Relaxed structures from a DFT study of the aqueous equilibrium [Fe(H2O)6]³⁺ + CH5N ⇌ [Fe(CH5N)(H2O)5]³⁺ + H2O; ligand, in any protonation state: methylamine

They can include metastable forms and fragments. Learned potentials proposed many of the starting structures.

A dissolved species (1 C, 1 Fe, 15 H, 1 N and 5 O atoms, charge +3, sextet), relaxed in B3LYP-D4 in a continuum of water:
23
pbc="F F F"
Fe 0.12 -0.522 -0.103
C -0.393 2.442 0.631
N -0.991 1.089 0.667
H -1.103 3.179 1.035
H -0.149 2.704 -0.406
H 0.523 2.451 1.233
H -1.229 0.836 1.634
H -1.882 1.085 0.156
O 0.751 -1.074 1.759
O -1.515 -1.751 0.063
O 1.874 0.506 -0.32
O 1.108 -2.156 -0.917
O -0.466 0.019 -1.987
H 1.224 -1.922 1.842
H 0.166 -0.993 2.534
H -1.836 -1.997 0.949
H -2.297 -1.571 -0.488
H 1.924 1.197 -1.004
H 2.306 0.858 0.479
H 1.877 -2.013 -1.495
H 0.592 -2.89 -1.295
H -0.566 0.956 -2.234
H -0.036 -0.43 -2.737

A dissolved species (1 C, 1 Fe, 17 H, 1 N and 6 O atoms, charge +3, sextet), relaxed in B3LYP-D4 in a continuum of water:
26
pbc="F F F"
Fe 0.238 0.402 0.052
C -1.024 -2.25 -0.841
N -0.279 -1.628 0.276
H -1.234 -3.306 -0.615
H -1.972 -1.716 -0.986
H -0.427 -2.187 -1.758
H 0.597 -2.136 0.44
H -0.822 -1.709 1.142
O 2.2 0.283 0.866
O 0.571 2.462 0.216
O -0.066 0.435 2.251
O -0.571 1.051 -1.839
O -1.844 0.799 0.443
O 1.547 -0.327 -1.496
H 2.371 0.765 1.694
H 2.919 0.526 0.256
H -0.208 3.042 0.145
H 1.084 2.779 0.979
H 0.088 1.309 2.651
H 0.449 -0.193 2.786
H -1.141 1.838 -1.786
H -1.1 0.379 -2.306
H -2.494 0.446 -0.188
H -2.118 0.497 1.327
H 1.164 -0.432 -2.383
H 2.073 -1.128 -1.328

A dissolved species (1 C, 1 Fe, 15 H, 1 N and 5 O atoms, charge +3, sextet), relaxed in B3LYP-D4 in a continuum of water:
23
pbc="F F F"
Fe 0.125 -0.302 -0.412
C -1.011 1.393 1.924
N 0.212 0.73 1.42
H -1.345 2.143 1.196
H -1.8 0.644 2.061
H -0.804 1.885 2.886
H 0.969 1.417 1.325
H 0.55 0.047 2.108
O -1.844 0.102 -0.776
O 0.12 -1.341 -2.21
O 0.653 1.389 -1.434
O -0.44 -2.027 0.526
O 2.096 -0.835 -0.219
H 1.21 2.082 -1.037
H -2.513 -0.296 -0.192
H -0.158 -2.232 1.435
H 2.346 -1.474 0.472
H -0.543 -1.125 -2.889
H 0.94 1.284 -2.359
H 2.782 -0.145 -0.241
H -2.113 1.025 -0.936
H -0.396 -2.856 0.016
H 0.963 -1.507 -2.667

A dissolved species (1 C, 1 Fe, 15 H, 1 N and 5 O atoms, charge +3, sextet), relaxed in B3LYP-D4 in a continuum of water:
23
pbc="F F F"
Fe 0.086 -0.311 -0.412
C -0.561 1.788 1.766
N -0.304 0.346 1.548
H -0.825 1.967 2.819
H 0.339 2.363 1.516
H -1.39 2.111 1.124
H 0.484 0.039 2.129
H -1.115 -0.199 1.863
O -0.449 -2.201 0.178
O 0.678 1.516 -1.103
O 0.305 -1.074 -2.334
O -1.841 0.133 -0.964
O 2.047 -0.747 -0.031
H -0.285 -2.527 1.081
H -0.243 -2.934 -0.43
H 0.939 1.565 -2.041
H 1.328 2.038 -0.599
H -0.483 -1.402 -2.803
H 1.027 -1.702 -2.511
H -2.127 1.063 -0.921
H -2.558 -0.404 -0.582
H 2.263 -1.411 0.648
H 2.686 -0.019 0.058

A dissolved species (1 C, 1 Fe, 15 H, 1 N and 5 O atoms, charge +3, sextet), relaxed in B3LYP-D4 in a continuum of water:
23
pbc="F F F"
Fe 0.002 -0.001 0.43
C -0.193 -0.382 -2.635
N -0.695 0.429 -1.503
H 0.901 -0.315 -2.673
H -0.614 -0.009 -3.58
H -0.488 -1.428 -2.491
H -1.72 0.374 -1.458
H -0.483 1.421 -1.661
O 1.747 0.965 -0.02
O 0.858 -1.787 -0.045
O 0.707 -0.29 2.363
O -0.856 1.745 1.096
O -1.717 -1.004 0.901
H -1.847 -1.255 1.833
H 0.787 0.472 2.963
H -0.266 2.492 1.299
H 1.804 1.656 -0.704
H 1.828 -1.855 -0.084
H -2.579 -0.701 0.563
H 1.488 -0.853 2.505
H -1.505 1.689 1.821
H 2.322 1.241 0.716
H 0.52 -2.604 0.363

A dissolved species (1 C, 1 Fe, 17 H, 1 N and 6 O atoms, charge +3, sextet), relaxed in B3LYP-D4 in a continuum of water:
26
pbc="F F F"
Fe -0.268 0.257 -0.138
C 1.652 -1.555 1.431
N 1.527 -0.791 0.169
H 2.627 -2.064 1.469
H 0.85 -2.302 1.486
H 1.568 -0.869 2.283
H 2.286 -0.105 0.101
H 1.643 -1.418 -0.634
O -1.1 -1.749 -0.359
O 0.348 1.588 1.422
O -1.449 -0.159 1.59
O -0.159 -0.172 -2.251
O -1.869 1.464 -0.689
O 0.973 1.88 -1.008
H -0.619 -2.379 -0.924
H -2.019 -1.761 -0.681
H 0.525 1.219 2.304
H 1.127 2.111 1.165
H -1.872 0.595 2.038
H -2.124 -0.855 1.516
H -0.057 0.589 -2.849
H -0.887 -0.702 -2.617
H -2.166 1.483 -1.614
H -2.663 1.483 -0.128
H 0.45 2.573 -1.448
H 1.677 1.64 -1.635

A dissolved species (1 C, 1 Fe, 15 H, 1 N and 5 O atoms, charge +3, sextet), relaxed in B3LYP-D4 in a continuum of water:
23
pbc="F F F"
Fe 0.17 -0.377 0.017
C -1.297 2.338 0.028
N -0.593 1.377 -0.85
H -2.12 1.827 0.541
H -1.699 3.169 -0.571
H -0.594 2.736 0.771
H 0.191 1.843 -1.321
H -1.225 1.064 -1.596
O 0.372 -1.129 -1.881
O 0.053 0.303 1.939
O 0.831 -2.224 0.716
O -1.731 -1.115 0.196
O 2.108 0.285 -0.027
H 2.7 -0.066 -0.716
H 0.896 -1.944 -1.982
H 0.452 1.16 2.176
H 1.767 -2.46 0.593
H -2.014 -1.81 -0.426
H 2.611 0.307 0.806
H 0.291 -0.327 2.644
H 0.306 -3.019 0.515
H 0.574 -0.565 -2.65
H -2.048 -1.373 1.08

A dissolved species (1 C, 1 Fe, 15 H, 1 N and 5 O atoms, charge +3, sextet), relaxed in B3LYP-D4 in a continuum of water:
23
pbc="F F F"
Fe -0.096 -0.25 0.318
C 0.707 1.766 -1.885
N -0.34 0.796 -1.488
H 0.855 2.493 -1.077
H 1.646 1.232 -2.073
H 0.401 2.294 -2.8
H -0.465 0.093 -2.225
H -1.241 1.28 -1.403
O -0.022 -1.242 2.148
O 0.268 -2.027 -0.626
O -0.388 1.479 1.374
O 1.92 0.053 0.418
O -2.115 -0.619 0.29
H -0.5 -0.871 2.909
H -0.166 -2.205 2.16
H 1.092 -2.508 -0.428
H -0.449 -2.684 -0.681
H 0.322 1.795 1.961
H -1.229 1.59 1.854
H 2.484 -0.153 -0.35
H 2.378 -0.288 1.208
H -2.454 -1.267 0.933
H -2.609 -0.756 -0.538

A dissolved species with 12 outer waters (1 C, 1 Fe, 39 H, 1 N and 17 O atoms, charge +3, sextet), relaxed in B3LYP-D4 in a continuum of water:
59
pbc="F F F"
Fe -0.156 0.957 -0.165
C -1.102 3.594 1.26
N -1.539 2.263 0.8
H -1.934 4.131 1.742
H -0.745 4.181 0.404
H -0.281 3.484 1.98
H -1.899 1.72 1.594
H -2.323 2.36 0.145
O 0.42 0.159 1.638
O -1.639 -0.408 -0.265
O 1.363 2.318 -0.042
O 1.11 -0.26 -1.195
O -0.74 1.655 -2.032
H 0.621 -0.832 1.606
H -0.299 0.245 2.33
H -1.819 -1.093 0.44
H -2.332 -0.444 -0.98
H 1.649 2.681 -0.928
H 2.151 2.008 0.471
H 2.049 -0.426 -0.903
H 0.729 -1.124 -1.506
H -1.665 2.043 -2.042
H -0.755 0.914 -2.698
O 3.569 -0.812 -0.328
H 3.586 -0.192 0.441
H 4.302 -0.546 -0.905
O -0.97 -0.483 -3.689
H -0.781 -0.435 -4.639
H -0.476 -1.257 -3.353
O 2.304 -3.291 -0.427
H 2.869 -4.076 -0.371
H 2.907 -2.514 -0.413
O 0.772 -2.437 1.701
H 1.221 -2.692 2.544
H 1.301 -2.834 0.968
O -3.279 2.344 -1.818
H -3.567 1.434 -2.056
H -3.71 2.938 -2.452
O 1.986 -3.119 4.055
H 2.492 -2.386 4.441
H 1.346 -3.36 4.743
O -3.339 -0.366 -2.311
H -2.644 -0.507 -2.995
H -4.005 -1.058 -2.442
O 0.197 -2.621 -2.066
H 0.947 -3.059 -1.597
H -0.594 -2.876 -1.566
O 3.082 1.043 1.617
H 2.249 0.716 2.013
H 3.611 1.41 2.342
O -1.915 -2.147 1.707
H -0.976 -2.462 1.734
H -2.477 -2.932 1.627
O 1.604 3.226 -2.51
H 2.237 2.783 -3.097
H 0.753 2.768 -2.66
O -1.751 0.209 3.153
H -1.708 0.149 4.12
H -2.005 -0.687 2.837
